Relaxed structures: Fm-3m RbCl(100) on P212121 GeF2(011)

2 cells of RbCl(100) on 1 of GeF2(011), with [011] along [100]; the film is strained by +1.9% and −4.8% in the plane and +0.5% along its normal. The learned potential PET-MAD placed the film on the substrate, for up to three pairs of terminations. DFT then relaxed up to 6 Å on each side of the interface, with the rest of the substrate held and the rest of the film rigid, and the same atoms of each slab alone.

The interface (12 Cl, 40 F, 20 Ge and 12 Rb atoms), relaxed in r2SCAN+rVV10:
84
Lattice="4.4102 0 0 0 9.4416 0 0 0 53.76" pbc="T T F"
F 0.352 3.98 7.333
Ge 1.313 5.535 7.297
F 1.909 8.499 7.505
F 0.213 1.136 7.83
Ge 3.218 2.316 8.195
F 4.376 6.393 8.221
Ge 1.007 8.966 8.954
F 2.07 5.08 9.106
F 2.417 0.841 9.368
F 4.08 2.845 9.787
F 2.612 7.481 10.082
Ge 3.391 5.87 10.326
Ge 1.103 2.68 11.436
F 0.314 1.006 11.712
F 1.893 5.616 11.875
F 0.178 7.766 12.226
F 4.232 3.471 12.498
Ge 3.283 9.053 12.537
Ge 1.078 6.041 13.536
F 2.027 2.182 13.575
F 2.383 7.328 13.847
F 4.098 0.055 14.193
F 2.517 4.692 14.323
Ge 3.332 3.003 14.614
Ge 1.127 9.347 15.747
F 0.312 7.657 16.037
F 1.893 2.853 16.168
F 0.178 5.021 16.513
F 4.232 0.726 16.786
Ge 3.283 6.309 16.824
Ge 1.078 3.296 17.823
F 2.027 8.879 17.862
F 2.383 4.584 18.134
F 4.098 6.752 18.48
F 2.517 1.948 18.61
Ge 3.332 0.259 18.901
Ge 1.127 6.602 20.034
F 0.312 4.913 20.325
F 1.893 0.109 20.455
F 0.178 2.277 20.8
Ge 3.283 3.565 21.111
F 4.232 7.424 21.073
Ge 1.078 0.552 22.111
F 2.027 6.135 22.149
F 2.374 1.817 22.415
F 4.115 3.992 22.749
F 2.514 8.608 22.916
Ge 3.329 6.944 23.169
Ge 1.146 3.84 24.328
F 0.392 2.176 24.621
F 1.882 6.779 24.821
F 0.255 8.86 25.176
F 4.237 4.662 25.33
Ge 3.285 0.777 25.54
Ge 1.042 7.394 26.367
F 2.109 3.273 26.529
F 2.455 8.539 26.673
F 4.117 1.149 27.088
Ge 3.468 4.08 27.444
F 2.553 5.678 27.473
Rb 0.344 1.168 29.787
Cl 2.473 3.609 29.901
Rb 0.371 6.104 29.946
Cl 2.552 8.346 30.103
Cl 0.366 1.275 33.196
Rb 2.572 3.605 33.238
Cl 0.366 5.959 33.221
Rb 2.571 8.352 33.278
Rb 0.369 1.249 36.522
Cl 2.574 3.609 36.522
Rb 0.369 5.969 36.522
Cl 2.574 8.33 36.522
Cl 0.369 1.249 39.815
Rb 2.574 3.609 39.815
Cl 0.369 5.969 39.815
Rb 2.574 8.33 39.815
Rb 0.376 1.256 43.107
Cl 2.578 3.617 43.119
Rb 0.376 5.977 43.107
Cl 2.578 8.337 43.119
Cl 0.365 1.254 46.376
Rb 2.572 3.613 46.375
Cl 0.365 5.975 46.376
Rb 2.572 8.334 46.375

The strained slab of Fm-3m RbCl(100) alone (12 Cl and 12 Rb atoms), relaxed in r2SCAN+rVV10:
24
Lattice="4.4102 0 0 0 9.4416 0 0 0 30.24" pbc="T T F"
Rb 0.382 1.244 6.91
Cl 2.584 3.605 6.919
Rb 0.382 5.965 6.923
Cl 2.585 8.326 6.917
Cl 0.374 1.234 10.174
Rb 2.58 3.591 10.181
Cl 0.374 5.954 10.18
Rb 2.58 8.314 10.188
Rb 0.377 1.226 13.476
Cl 2.582 3.586 13.476
Rb 0.377 5.947 13.476
Cl 2.582 8.307 13.476
Cl 0.377 1.226 16.769
Rb 2.582 3.586 16.769
Cl 0.377 5.947 16.769
Rb 2.582 8.307 16.769
Rb 0.385 1.233 20.061
Cl 2.587 3.594 20.073
Rb 0.385 5.954 20.061
Cl 2.587 8.315 20.073
Cl 0.373 1.231 23.33
Rb 2.58 3.59 23.329
Cl 0.373 5.952 23.33
Rb 2.58 8.311 23.329
